Relaxed point defects in GeSe2 (I-42d)

Each is one defect in a periodic cell, named by the atoms that it adds and removes. Nearby atoms may have rearranged, and its site needn't be the most stable one. Unless it was free, the lattice is the bulk crystal's, which may come from another functional.

One interstitial Na atom (Ge16NaSe32, charge +1), relaxed in r2SCAN+rVV10:
49
Lattice="-11.5919 0 0 0 -11.5919 0 -5.7959 -5.7959 9.6313" pbc="T T T"
Se -1.289 -7.523 0.927
Se -4.503 -4.066 0.891
Se -4.382 -10.099 1.131
Se -1.407 -1.499 1.146
Se -10.094 -10.276 1.206
Se -7.277 -7.186 1.196
Se -10.104 -4.421 1.222
Se -7.293 -1.309 1.172
Ge -5.903 -8.754 2.333
Na -2.906 -5.784 2.304
Ge -11.518 -8.81 2.394
Ge -11.482 -2.846 2.351
Ge -5.867 -2.777 2.354
Se -10.016 -13.007 3.531
Se -4.288 -13.013 3.499
Se -13.096 -10.175 3.53
Se -7.365 -10.183 3.52
Se -10.178 -7.286 3.596
Se -7.196 -4.303 3.562
Se -4.594 -7.385 3.778
Se -12.786 -4.22 3.798
Ge -8.642 -14.467 4.796
Ge -2.895 -14.437 4.78
Ge -2.917 -8.753 4.792
Ge -8.71 -8.713 4.802
Se -13.072 -7.241 5.91
Se -4.335 -4.36 5.896
Se -13.036 -13.013 5.968
Se -7.212 -13.037 6.033
Se -4.372 -10.188 5.97
Se -10.138 -10.149 6.034
Se -7.264 -7.252 5.973
Se -10.095 -4.32 5.97
Ge -14.499 -5.794 7.147
Ge -14.494 -11.591 7.159
Ge -8.68 -11.598 7.206
Ge -8.691 -5.797 7.17
Se -13.05 -15.915 8.308
Se -13.071 -10.133 8.341
Se -15.939 -7.258 8.325
Se -7.241 -15.981 8.391
Se -15.877 -13.055 8.377
Se -10.129 -13.02 8.449
Se -10.173 -7.208 8.355
Se -7.243 -10.181 8.467
Ge -11.655 -11.576 9.547
Ge -11.612 -5.752 9.538
Ge -17.312 -11.617 9.572
Ge -5.775 -5.83 9.567

One interstitial Na atom (Ge16NaSe32, charge -1), relaxed in r2SCAN+rVV10:
49
Lattice="-11.5919 0 0 0 -11.5919 0 -5.7959 -5.7959 9.6313" pbc="T T T"
Se -4.44 -10.117 0.948
Se -1.309 -1.485 0.978
Se -1.397 -7.47 1.137
Se -7.18 -7.197 1.061
Se -10.19 -4.42 1.109
Se -4.417 -4.14 1.129
Se -7.264 -1.407 1.217
Se -10.143 -10.172 1.261
Ge -5.923 -8.822 2.237
Ge -11.442 -2.781 2.28
Ge -11.577 -8.774 2.746
Ge -5.838 -2.806 2.673
Na -2.882 -5.784 2.797
Se -4.004 -12.694 3.394
Se -13.435 -10.521 3.421
Se -9.841 -6.998 3.44
Se -7.515 -4.559 3.437
Se -9.982 -13.004 3.516
Se -7.382 -10.166 3.501
Se -4.649 -7.569 3.783
Se -12.722 -4.016 3.836
Ge -8.644 -8.543 4.729
Ge -8.705 -3.023 4.741
Ge -14.421 -14.182 4.771
Ge -3.011 -9.018 4.763
Se -13.127 -7.334 5.646
Se -4.277 -4.301 5.661
Se -7.227 -13.094 5.865
Se -10.097 -10.089 5.86
Se -7.196 -7.287 6.131
Se -10.137 -4.287 6.136
Se -13.011 -13.005 6.239
Se -4.426 -10.182 6.235
Ge -14.492 -5.815 6.942
Ge -8.672 -11.596 7.04
Ge -8.679 -5.809 7.214
Ge -14.5 -11.573 7.371
Se -13.041 -16.022 8.185
Se -15.932 -7.183 8.2
Se -10.125 -12.988 8.286
Se -10.164 -7.272 8.349
Se -7.266 -15.928 8.413
Se -7.271 -10.206 8.359
Se -15.918 -13.075 8.52
Se -13.05 -10.077 8.496
Ge -17.273 -17.291 9.531
Ge -11.685 -5.884 9.508
Ge -5.897 -11.678 9.619
Ge -11.492 -11.51 9.567

One interstitial Na atom (Ge16NaSe32, charge -2, atomic moments summing to 0.7 μB), relaxed in r2SCAN+rVV10:
49
Lattice="-11.5919 0 0 0 -11.5919 0 -5.7959 -5.7959 9.6313" pbc="T T T"
Ge -0.107 -5.888 0.012
Se -1.288 -1.522 0.913
Se -4.416 -10.092 0.985
Se -7.172 -7.164 1.124
Se -10.164 -10.171 1.205
Se -1.423 -7.449 1.168
Se -10.202 -4.445 1.16
Se -4.367 -4.185 1.195
Se -7.231 -1.416 1.189
Ge -5.923 -8.827 2.262
Ge -11.454 -2.773 2.283
Ge -5.803 -2.777 2.682
Ge -11.624 -8.841 2.754
Na -2.872 -5.833 2.974
Se -3.963 -12.599 3.299
Se -13.458 -10.679 3.325
Se -9.874 -7.083 3.406
Se -7.515 -4.506 3.404
Se -9.996 -12.98 3.514
Se -7.398 -10.2 3.49
Se -4.632 -7.67 3.847
Se -12.762 -3.946 3.859
Ge -2.941 -9.146 4.737
Ge -8.658 -8.581 4.722
Ge -8.715 -3.004 4.729
Ge -2.895 -14.095 4.763
Se -13.017 -7.53 5.46
Se -4.405 -4.092 5.619
Se -7.232 -13.103 5.883
Se -10.102 -10.094 5.906
Se -7.214 -7.285 6.1
Se -10.15 -4.289 6.104
Se -13.028 -12.987 6.254
Se -4.397 -10.226 6.251
Ge -14.395 -5.688 6.818
Ge -8.669 -11.606 7.061
Ge -8.7 -5.815 7.197
Ge -14.494 -11.583 7.432
Se -15.886 -7.122 8.101
Se -10.135 -12.993 8.294
Se -10.237 -7.228 8.318
Se -7.29 -15.959 8.42
Se -13.055 -15.868 8.351
Se -7.259 -10.21 8.361
Se -13.039 -10.078 8.55
Se -15.909 -13.092 8.582
Ge -11.709 -5.793 9.511
Ge -17.232 -5.74 9.461
Ge -11.468 -11.508 9.614

One interstitial Na atom (Ge16NaSe32, atomic moments summing to 0.6 μB), loosely relaxed in r2SCAN+rVV10:
49
Lattice="-11.5919 0 0 0 -11.5919 0 -5.7959 -5.7959 9.6313" pbc="T T T"
Ge -5.895 -11.561 0.058
Ge -11.47 -5.834 0.215
Na -2.888 -2.926 0.303
Se -9.905 -4.048 1.098
Se -7.38 -1.575 1.113
Se -4.343 -10.113 1.179
Se -10.112 -10.031 1.168
Se -7.303 -7.375 1.18
Se -1.57 -7.411 1.164
Se -1.191 -1.155 1.406
Se -4.608 -4.642 1.46
Ge -11.666 -8.709 2.409
Ge -5.794 -8.726 2.43
Ge -5.968 -2.923 2.438
Ge -11.365 -2.801 2.411
Se -4.353 -13.066 3.425
Se -12.983 -4.269 3.387
Se -7.25 -10.17 3.627
Se -10.168 -7.266 3.585
Se -13.001 -10.174 3.709
Se -4.393 -7.286 3.675
Se -7.297 -4.349 3.749
Se -10.091 -12.95 3.769
Ge -2.864 -2.886 4.664
Ge -14.482 -8.715 4.816
Ge -8.716 -8.706 4.788
Ge -8.712 -14.464 4.919
Se -13.035 -13.056 5.893
Se -4.299 -4.313 5.878
Se -4.316 -10.157 6.023
Se -7.273 -7.266 6.003
Se -13.057 -7.206 5.965
Se -7.233 -13.073 6.115
Se -10.115 -10.141 6.062
Se -10.181 -4.332 6.064
Ge -14.474 -5.734 7.144
Ge -14.503 -11.674 7.174
Ge -8.72 -5.809 7.189
Ge -8.65 -11.566 7.266
Se -13.008 -10.228 8.337
Se -7.021 -10.229 8.339
Se -15.963 -7.175 8.3
Se -10.321 -7.176 8.3
Se -13.105 -15.899 8.429
Se -7.29 -15.933 8.386
Se -10.092 -13.051 8.435
Se -15.868 -13.068 8.454
Ge -17.283 -17.257 9.536
Ge -11.695 -11.73 9.581

One interstitial Na atom (Ge16NaSe32, charge -3), relaxed in r2SCAN+rVV10:
49
Lattice="-11.5919 0 0 0 -11.5919 0 -5.7959 -5.7959 9.6313" pbc="T T T"
Ge -11.399 -11.516 0.092
Ge -5.924 -0.13 0.165
Se -7.288 -7.336 0.774
Se -1 -7.554 0.994
Se -10.038 -4.293 1.028
Se -4.912 -4.081 1.073
Se -4.487 -10.095 1.152
Se -1.269 -1.388 1.257
Na -2.904 -5.753 1.436
Se -9.991 -10.273 1.466
Se -7.392 -1.271 1.569
Ge -5.951 -8.608 2.25
Ge -11.475 -2.956 2.349
Ge -11.388 -8.729 2.824
Ge -6.13 -2.833 3.095
Se -13.345 -10.253 3.344
Se -7.652 -4.973 3.346
Se -4.075 -12.987 3.361
Se -9.685 -6.774 3.383
Se -4.489 -7.183 3.504
Se -12.941 -4.401 3.58
Se -7.328 -9.887 3.676
Se -10.027 -13.374 3.77
Ge -3.012 -8.749 4.599
Ge -2.831 -2.857 4.684
Ge -8.691 -3.477 4.842
Ge -8.708 -8.31 4.873
Se -7.013 -13.698 5.59
Se -13.112 -7.301 5.78
Se -12.97 -13.061 5.947
Se -4.451 -10.098 5.904
Se -4.281 -4.296 5.935
Se -10.274 -9.643 5.968
Se -7.186 -7.234 6.331
Se -10.193 -4.481 6.354
Ge -8.474 -11.277 6.819
Ge -14.517 -11.576 6.969
Ge -14.469 -5.84 7.081
Ge -8.687 -5.865 7.531
Se -16.016 -12.961 8.147
Se -9.999 -12.773 8.162
Se -13.145 -10.141 8.21
Se -15.91 -7.221 8.325
Se -13.011 -16.097 8.353
Se -7.234 -15.938 8.648
Se -7.369 -10.03 8.813
Se -10.088 -7.333 8.78
Ge -11.601 -11.544 9.371
Ge -5.747 -11.523 9.517

One interstitial N atom (Ge16NSe32, charge -3), loosely relaxed in r2SCAN+rVV10:
49
Lattice="-11.5919 0 0 0 -11.5919 0 -5.7959 -5.7959 9.6313" pbc="T T T"
Ge -5.93 -11.523 0
Ge -11.445 -0.047 0.076
Se -4.091 -4.722 0.78
Se -1.628 -6.988 0.861
Se -4.465 -10.014 1.124
Se -1.327 -1.498 1.246
Se -9.949 -10.363 1.341
Se -7.407 -1.202 1.28
Se -7.329 -7.155 1.375
Se -10.024 -4.339 1.401
Ge -5.887 -2.991 2.054
Ge -11.458 -8.609 2.175
Ge -5.857 -8.648 2.453
Ge -11.524 -2.911 2.529
Se -4.546 -13.057 3.441
Se -12.808 -10.122 3.58
Se -4.258 -7.299 3.573
Se -13.123 -4.303 3.597
Se -10.049 -7.363 3.712
Se -7.299 -4.223 3.663
Se -7.178 -10.093 3.796
Se -10.171 -13.068 3.86
Ge -14.331 -8.764 4.699
Ge -3.126 -2.842 4.661
Ge -8.65 -14.492 5.017
Ge -8.658 -8.686 5.04
Se -13.188 -13.137 5.912
Se -4.254 -10.136 5.885
Se -4.453 -4.409 5.899
Se -13.022 -7.222 5.963
Se -7.192 -7.159 6.146
Se -10.108 -4.418 6.145
Se -7.274 -13.063 6.305
Se -10.015 -10.157 6.295
Ge -14.522 -5.775 7.11
Ge -14.489 -11.589 7.174
Ge -8.661 -5.798 7.39
Ge -8.654 -11.629 7.682
Se -10.805 -13.103 7.845
Se -6.772 -9.988 8.1
Se -13.052 -15.901 8.256
Se -15.928 -7.253 8.315
Se -15.841 -12.968 8.526
Se -13.174 -10.145 8.503
Se -7.196 -15.973 8.628
Se -10.169 -7.214 8.578
Ge -11.709 -11.75 9.486
N -8.787 -11.866 9.573
Ge -17.279 -11.384 9.602

One interstitial N atom (Ge16NSe32, charge -1), loosely relaxed in r2SCAN+rVV10:
49
Lattice="-11.5919 0 0 0 -11.5919 0 -5.7959 -5.7959 9.6313" pbc="T T T"
Ge -11.601 -11.282 0.089
Ge -5.865 -5.906 0.234
N -10.799 -9.892 1.079
Se -4.265 -4.288 1.13
Se -1.431 -1.345 1.143
Se -4.359 -10.207 1.216
Se -7.446 -7.681 1.173
Se -1.531 -7.192 1.198
Se -10.198 -4.334 1.151
Se -7.212 -1.472 1.161
Se -9.068 -10.149 1.79
Ge -11.715 -8.757 2.283
Ge -5.712 -2.885 2.325
Ge -11.626 -2.845 2.332
Ge -5.824 -8.804 2.455
Se -10.121 -13.051 3.525
Se -7.195 -4.326 3.507
Se -4.361 -13.022 3.626
Se -13.119 -10.166 3.595
Se -10.27 -7.375 3.59
Se -4.358 -7.279 3.559
Se -13.044 -4.28 3.582
Se -6.952 -10.187 4.002
Ge -8.67 -2.917 4.722
Ge -2.901 -14.45 4.801
Ge -8.75 -8.789 4.766
Ge -2.927 -8.701 4.829
Se -10.125 -4.369 5.888
Se -7.283 -13.079 5.993
Se -13.045 -13.03 6.024
Se -10.192 -10.203 6.014
Se -7.314 -7.262 5.974
Se -13.08 -7.238 6.004
Se -4.342 -4.336 5.969
Se -4.319 -10.103 6.157
Ge -8.776 -11.666 7.226
Ge -8.69 -5.771 7.167
Ge -14.477 -5.738 7.199
Ge -14.456 -11.59 7.293
Se -12.886 -15.933 8.22
Se -7.309 -15.842 8.369
Se -7.26 -10.213 8.356
Se -10.117 -7.211 8.386
Se -15.94 -13.06 8.459
Se -10.187 -13.05 8.484
Se -13.007 -10.217 8.509
Se -15.918 -6.975 8.608
Ge -5.835 -11.614 9.617
Ge -11.597 -5.798 9.585

One interstitial N atom (Ge16NSe32, charge +1), loosely relaxed in r2SCAN+rVV10:
49
Lattice="-11.5919 0 0 0 -11.5919 0 -5.7959 -5.7959 9.6313" pbc="T T T"
Ge -11.651 -11.52 0.2
Se -1.514 -7.287 1.095
Se -7.19 -7.204 1.145
Se -8.98 -10.051 1.182
Se -4.319 -10.144 1.195
Se -10.221 -4.354 1.215
Se -4.265 -4.336 1.218
Se -7.154 -1.467 1.232
N -10.786 -10.135 1.256
Se -1.51 -1.451 1.291
Ge -11.693 -8.768 2.276
Ge -5.778 -8.685 2.342
Ge -5.721 -2.922 2.432
Ge -11.648 -2.921 2.452
Se -10.192 -7.332 3.42
Se -7.406 -10.195 3.452
Se -10.169 -13.057 3.605
Se -13.087 -10.145 3.609
Se -7.247 -4.343 3.567
Se -4.343 -13.06 3.689
Se -4.439 -7.265 3.668
Se -13.038 -4.374 3.698
Ge -8.8 -8.686 4.772
Ge -2.915 -8.679 4.828
Ge -8.683 -2.899 4.781
Ge -14.501 -14.516 4.876
Se -7.261 -7.291 5.924
Se -7.259 -13.019 5.973
Se -10.188 -10.15 5.988
Se -10.092 -4.393 5.995
Se -13.057 -13.051 6.054
Se -4.328 -10.115 6.07
Se -13.093 -7.217 6.052
Se -4.387 -4.348 6.086
Ge -8.699 -11.577 7.182
Ge -8.659 -5.844 7.205
Ge -14.475 -11.585 7.261
Ge -14.543 -5.788 7.279
Se -12.985 -15.916 8.388
Se -15.951 -13.02 8.446
Se -10.141 -13.009 8.383
Se -7.253 -10.129 8.377
Se -10.155 -7.269 8.375
Se -7.258 -15.97 8.454
Se -13.034 -10.123 8.458
Se -15.903 -7.125 8.695
Ge -5.846 -11.583 9.606
Ge -11.519 -11.534 9.622
Ge -11.532 -5.821 9.627

One interstitial N atom (Ge16NSe32, charge +3), relaxed in r2SCAN+rVV10:
49
Lattice="-11.5919 0 0 0 -11.5919 0 -5.7959 -5.7959 9.6313" pbc="T T T"
Ge -0.057 -11.416 0.052
Ge -0.16 -5.828 0.099
Se -9.304 -9.178 0.939
Se -4.234 -10.108 1.104
N -10.908 -9.976 1.173
Se -1.691 -7.271 1.23
Se -10.276 -4.343 1.187
Se -4.272 -4.337 1.227
Se -7.154 -1.42 1.19
Se -1.484 -1.305 1.219
Se -7.107 -7.152 1.322
Ge -11.948 -8.839 2.363
Ge -5.72 -8.799 2.363
Ge -11.695 -2.852 2.39
Ge -5.737 -2.882 2.426
Se -10.036 -7.487 3.106
Se -7.483 -10.26 3.206
Se -7.255 -4.331 3.526
Se -10.204 -13.051 3.581
Se -4.345 -13.001 3.64
Se -13.084 -4.311 3.628
Se -13.109 -10.266 3.786
Se -4.431 -7.4 3.767
Ge -8.676 -8.789 4.707
Ge -8.776 -2.957 4.731
Ge -2.931 -14.462 4.835
Ge -14.543 -8.78 4.991
Se -7.22 -7.304 5.844
Se -10.187 -4.604 5.797
Se -10.171 -10.117 5.942
Se -7.348 -13.12 5.968
Se -4.38 -4.326 6.033
Se -13.077 -13.067 6.11
Se -13.077 -7.261 6.083
Se -4.401 -10.183 6.251
Ge -8.74 -11.615 7.14
Ge -8.695 -5.92 7.124
Ge -14.5 -5.722 7.229
Ge -14.48 -11.647 7.362
Se -7.319 -15.947 8.295
Se -10.213 -13.017 8.337
Se -7.229 -10.217 8.334
Se -10.17 -7.322 8.35
Se -12.955 -15.876 8.415
Se -16.054 -13.155 8.547
Se -13.116 -10.141 8.559
Se -15.823 -7.022 8.702
Ge -11.509 -11.512 9.612
Ge -11.475 -5.821 9.607

One interstitial N atom (Ge16NSe32, charge -2, atomic moments summing to 0.7 μB), loosely relaxed in r2SCAN+rVV10:
49
Lattice="-11.5919 0 0 0 -11.5919 0 -5.7959 -5.7959 9.6313" pbc="T T T"
Ge -11.607 -11.245 0.209
Ge -5.785 -5.875 0.152
Se -4.219 -10.122 1.016
Se -1.655 -7.232 1.041
Se -10.292 -4.353 1.136
Se -7.134 -1.476 1.102
N -10.813 -9.859 1.204
Se -4.274 -4.348 1.22
Se -1.469 -1.341 1.211
Se -7.207 -7.444 1.288
Se -9.077 -10.162 2.028
Ge -11.801 -8.66 2.28
Ge -5.663 -8.875 2.444
Ge -11.679 -2.873 2.365
Ge -5.736 -2.886 2.373
Se -10.143 -13.087 3.518
Se -7.217 -4.334 3.533
Se -13.161 -10.142 3.593
Se -4.271 -7.295 3.584
Se -10.555 -7.214 3.585
Se -13.052 -4.327 3.641
Se -4.35 -13.045 3.66
Se -6.676 -10.423 3.805
Ge -8.864 -8.92 4.276
Ge -8.705 -2.928 4.747
Ge -14.504 -14.491 4.848
Ge -14.483 -8.689 4.892
Se -7.341 -7.327 5.81
Se -10.27 -10.185 5.898
Se -13.076 -13.02 6.041
Se -7.329 -13.041 5.982
Se -10.066 -4.392 5.982
Se -4.357 -4.357 6.031
Se -13.077 -7.227 6.125
Se -4.308 -10.057 6.237
Ge -8.844 -11.556 7.103
Ge -8.528 -5.864 7.111
Ge -14.483 -11.598 7.33
Ge -14.511 -5.753 7.302
Se -12.938 -15.928 8.334
Se -7.288 -10.171 8.276
Se -10.073 -7.228 8.323
Se -7.25 -15.853 8.397
Se -10.183 -13.016 8.411
Se -15.962 -13.054 8.483
Se -13.034 -10.22 8.58
Se -15.934 -6.974 8.744
Ge -11.487 -5.797 9.549
Ge -5.929 -11.612 9.57

One interstitial N atom (Ge16NSe32, atomic moments summing to 0.7 μB), loosely relaxed in r2SCAN+rVV10:
49
Lattice="-11.5919 0 0 0 -11.5919 0 -5.7959 -5.7959 9.6313" pbc="T T T"
Ge -5.748 -5.782 0.024
Ge -0.05 -5.823 0.009
Ge -0.128 -11.473 0.128
Se -9.097 -10.022 1.084
N -10.898 -10.139 1.225
Se -4.336 -10.142 1.206
Se -7.203 -7.267 1.178
Se -1.52 -7.266 1.182
Se -10.222 -4.357 1.211
Se -4.291 -4.308 1.186
Se -1.524 -1.468 1.229
Se -7.186 -1.424 1.202
Ge -11.734 -8.828 2.326
Ge -5.769 -8.694 2.425
Ge -11.645 -2.892 2.42
Ge -5.748 -2.883 2.394
Se -10.193 -7.427 3.47
Se -7.226 -4.334 3.548
Se -10.155 -13.035 3.565
Se -4.338 -7.233 3.62
Se -4.362 -13.038 3.671
Se -13.135 -10.192 3.654
Se -7.104 -10.164 3.744
Se -13.052 -4.337 3.666
Ge -8.687 -2.901 4.743
Ge -8.706 -8.74 4.78
Ge -14.514 -14.491 4.858
Ge -2.942 -8.701 4.859
Se -7.277 -7.24 5.946
Se -10.13 -4.367 5.926
Se -7.271 -13.039 5.966
Se -10.154 -10.164 5.995
Se -13.077 -13.042 6.064
Se -4.364 -10.119 6.126
Se -13.092 -7.249 6.051
Se -4.357 -4.342 6.079
Ge -8.711 -11.611 7.196
Ge -8.7 -5.799 7.174
Ge -14.495 -11.583 7.288
Ge -14.487 -5.762 7.281
Se -12.811 -15.946 8.223
Se -7.31 -15.909 8.399
Se -10.146 -13.039 8.41
Se -7.262 -10.174 8.405
Se -10.089 -7.267 8.408
Se -15.95 -13.045 8.467
Se -13.028 -10.146 8.472
Se -15.931 -7.064 8.654
Ge -11.526 -5.812 9.599

One interstitial N atom (Ge16NSe32, charge +2, atomic moments summing to 0.7 μB), loosely relaxed in r2SCAN+rVV10:
49
Lattice="-11.5919 0 0 0 -11.5919 0 -5.7959 -5.7959 9.6313" pbc="T T T"
Ge -0.065 -11.408 0.097
Ge -0.139 -5.862 0.125
Se -9.34 -9.246 0.84
Se -7.16 -1.454 1.135
Se -4.278 -10.152 1.156
N -10.934 -9.978 1.216
Se -1.671 -7.304 1.231
Se -10.239 -4.397 1.225
Se -4.252 -4.324 1.197
Se -1.472 -1.362 1.212
Se -7.136 -7.124 1.267
Ge -5.787 -8.774 2.319
Ge -11.897 -8.817 2.428
Ge -11.647 -2.871 2.394
Ge -5.734 -2.884 2.381
Se -7.594 -10.167 3.176
Se -10.302 -7.353 3.453
Se -7.237 -4.316 3.518
Se -10.172 -13.048 3.579
Se -4.348 -13.023 3.627
Se -13.066 -4.304 3.631
Se -13.167 -10.285 3.73
Se -4.449 -7.422 3.727
Ge -8.807 -8.731 4.714
Ge -8.691 -2.901 4.744
Ge -2.935 -14.476 4.833
Ge -14.568 -8.805 4.956
Se -7.251 -7.33 5.841
Se -7.261 -13.023 5.933
Se -10.113 -4.465 5.872
Se -10.183 -10.172 5.973
Se -4.371 -4.359 6.018
Se -13.072 -13.093 6.105
Se -13.105 -7.296 6.057
Se -4.41 -10.193 6.244
Ge -8.65 -5.876 7.116
Ge -8.714 -11.619 7.153
Ge -14.478 -5.737 7.224
Ge -14.485 -11.665 7.338
Se -12.823 -15.927 8.267
Se -7.295 -15.933 8.33
Se -10.176 -13.031 8.357
Se -7.24 -10.234 8.403
Se -10.083 -7.292 8.356
Se -16.069 -13.158 8.5
Se -13.097 -10.168 8.518
Se -15.82 -6.994 8.725
Ge -11.495 -11.528 9.61
Ge -11.481 -5.84 9.577

One interstitial C atom (CGe16Se32, charge +2), loosely relaxed in r2SCAN+rVV10:
49
Lattice="-11.5919 0 0 0 -11.5919 0 -5.7959 -5.7959 9.6313" pbc="T T T"
Ge -5.822 -11.526 0.132
Ge -5.759 -5.792 0.056
Se -10.603 -10.18 0.786
Se -1.593 -1.693 0.963
Se -7.178 -7.273 1.242
Se -10.136 -4.338 1.191
Se -4.3 -4.34 1.212
Se -7.19 -1.421 1.337
Se -4.33 -10.184 1.387
Se -1.441 -7.052 1.351
Ge -11.655 -2.918 2.325
Ge -11.606 -8.579 2.41
Ge -5.701 -8.61 2.497
Ge -5.735 -2.931 2.459
Se -10.239 -12.983 3.473
Se -9.955 -7.243 3.547
Se -12.912 -10.112 3.626
Se -7.289 -4.323 3.595
Se -4.31 -13.086 3.691
Se -4.241 -7.216 3.708
Se -13.028 -4.328 3.651
Se -7.082 -10.054 3.823
Ge -8.772 -2.823 4.68
Ge -14.457 -14.503 4.9
Ge -14.374 -8.687 4.88
Ge -8.67 -8.729 4.886
Se -7.3 -13.039 5.919
Se -10.253 -4.27 5.87
Se -4.246 -10.164 6.006
Se -12.887 -7.22 6.002
Se -12.997 -13.059 6.071
Se -10.13 -10.047 6.121
Se -4.285 -4.408 6.11
Se -7.113 -6.822 6.44
Ge -8.705 -11.644 7.201
Ge -14.359 -5.832 7.245
Ge -14.432 -11.604 7.256
Ge -8.847 -5.409 7.331
Se -15.94 -13.04 8.425
Se -10.173 -13.034 8.415
Se -7.236 -10.217 8.356
Se -10.135 -7.037 8.441
Se -13.011 -10.173 8.489
Se -13.07 -15.91 8.552
Se -15.49 -7.471 8.596
Ge -6.083 -6.751 8.745
Se -7.593 -15.387 8.773
C -6.179 -16.408 9.252
Ge -17.351 -11.574 9.609

One interstitial C atom (CGe16Se32, charge +4), relaxed in r2SCAN+rVV10:
49
Lattice="-11.5919 0 0 0 -11.5919 0 -5.7959 -5.7959 9.6313" pbc="T T T"
Ge -5.887 -11.434 0.122
Ge -5.857 -5.769 0.139
Ge -11.244 -5.888 0.166
Se -1.528 -2.521 0.333
Se -10.694 -10.374 0.833
Se -7.283 -7.23 1.317
Se -1.346 -7.04 1.348
Se -9.833 -4.429 1.336
Se -4.386 -4.349 1.304
Se -7.236 -1.348 1.333
Se -4.399 -10.097 1.383
Ge -11.623 -8.67 2.444
Ge -11.502 -3.162 2.385
Ge -5.794 -8.583 2.547
Ge -5.724 -2.768 2.474
Se -10.314 -12.964 3.392
Se -4.112 -12.973 3.538
Se -12.99 -10.136 3.643
Se -10.023 -7.284 3.592
Se -13.052 -4.43 3.6
Se -4.324 -7.19 3.754
Se -7.19 -4.136 3.762
Se -7.128 -10.099 3.856
Ge -8.787 -14.27 4.745
Ge -14.392 -14.464 4.826
Ge -8.708 -8.76 4.883
Ge -14.438 -8.673 4.883
Se -10.277 -4.121 5.915
Se -12.908 -13.077 6.049
Se -4.243 -10.272 5.958
Se -12.9 -7.218 5.965
Se -4.259 -4.349 6.014
Se -7.36 -12.872 6.081
Se -10.194 -9.894 6.288
Se -7.208 -6.709 6.297
Ge -14.38 -11.657 7.209
Ge -14.332 -5.759 7.178
Ge -8.832 -11.498 7.344
Ge -8.94 -5.385 7.342
Se -15.963 -13.112 8.321
Se -6.823 -10.093 8.394
Se -10.23 -7 8.447
Se -13.135 -15.828 8.541
Se -13.032 -10.175 8.464
Se -15.478 -7.456 8.458
Ge -6.072 -6.752 8.467
Se -10.1 -12.967 8.604
Se -7.664 -15.466 8.842
C -6.277 -16.54 9.287

One interstitial C atom (CGe16Se32), loosely relaxed in r2SCAN+rVV10:
49
Lattice="-11.5919 0 0 0 -11.5919 0 -5.7959 -5.7959 9.6313" pbc="T T T"
Ge -5.755 -5.783 0.026
Ge -11.66 -11.521 0.143
C -10.748 -10.133 1.224
Se -8.994 -10.075 1.183
Se -4.376 -10.143 1.207
Se -7.221 -7.237 1.2
Se -1.51 -7.211 1.187
Se -10.197 -4.351 1.196
Se -4.303 -4.32 1.197
Se -7.211 -1.452 1.188
Se -1.513 -1.508 1.199
Ge -11.684 -8.766 2.299
Ge -5.797 -8.691 2.432
Ge -11.642 -2.914 2.412
Ge -5.76 -2.886 2.394
Se -10.189 -7.356 3.516
Se -10.183 -13.047 3.589
Se -4.359 -13.035 3.644
Se -13.118 -10.16 3.589
Se -4.36 -7.245 3.629
Se -7.248 -4.325 3.557
Se -7.162 -10.163 3.75
Se -13.052 -4.353 3.662
Ge -2.917 -14.49 4.834
Ge -8.737 -8.705 4.808
Ge -2.91 -8.696 4.826
Ge -8.701 -2.894 4.763
Se -13.066 -13.034 6.029
Se -7.281 -13.037 5.981
Se -10.17 -10.158 6.006
Se -7.275 -7.251 5.989
Se -13.074 -7.239 6.022
Se -10.12 -4.368 5.966
Se -4.367 -4.34 6.037
Se -4.334 -10.123 6.077
Ge -8.719 -11.6 7.207
Ge -14.513 -5.783 7.234
Ge -8.684 -5.789 7.211
Ge -14.489 -11.592 7.26
Se -12.898 -15.929 8.233
Se -7.285 -15.929 8.449
Se -15.964 -13.035 8.435
Se -10.145 -13.038 8.425
Se -7.265 -10.153 8.392
Se -10.125 -7.241 8.411
Se -13.036 -10.155 8.466
Se -15.933 -7.124 8.571
Ge -5.839 -11.594 9.62
Ge -11.576 -5.799 9.596

One interstitial C atom (CGe16Se32, charge -2), relaxed in r2SCAN+rVV10:
49
Lattice="-11.5919 0 0 0 -11.5919 0 -5.7959 -5.7959 9.6313" pbc="T T T"
Ge -11.462 -11.656 0.14
Ge -5.852 -11.579 0.12
Se -1.88 -7.091 0.463
Se -4.11 -4.744 0.539
Se -4.406 -10.103 1.312
Se -1.384 -1.509 1.29
Se -10.008 -10.343 1.406
Se -7.382 -7.148 1.449
Se -10.212 -4.518 1.397
Se -7.259 -1.356 1.38
Ge -11.542 -8.526 2.098
Ge -5.718 -3.094 2.207
Ge -5.822 -8.617 2.486
Ge -11.588 -2.954 2.534
Se -4.368 -13.134 3.584
Se -12.851 -10.032 3.564
Se -4.286 -7.198 3.611
Se -7.22 -10.046 3.746
Se -10.141 -7.269 3.674
Se -13.066 -4.39 3.701
Se -7.306 -4.281 3.685
Se -10.193 -13.089 3.774
Ge -14.354 -8.685 4.709
Ge -2.974 -2.921 4.827
Ge -8.723 -8.607 4.907
Ge -8.668 -14.477 4.952
Se -4.273 -10.137 5.811
Se -13.1 -13.081 6.043
Se -13.021 -7.229 6.05
Se -7.179 -13.001 6.068
Se -10.049 -10.133 6.133
Se -7.243 -7.165 6.106
Se -4.361 -4.391 6.093
Se -10.11 -4.339 6.184
Ge -14.554 -11.569 7.151
Ge -8.333 -11.279 7.282
Ge -14.472 -5.811 7.283
Ge -8.67 -5.779 7.377
Se -6.74 -9.759 8.128
Se -10.477 -13.213 8.328
Se -13.187 -10.142 8.442
Se -13.027 -15.93 8.466
Se -15.945 -12.958 8.462
Se -15.879 -7.297 8.467
Se -7.162 -16.005 8.602
Se -10.136 -7.212 8.579
C -9.059 -11.987 8.96
Ge -5.872 -11.439 9.518
Ge -11.844 -11.73 9.565
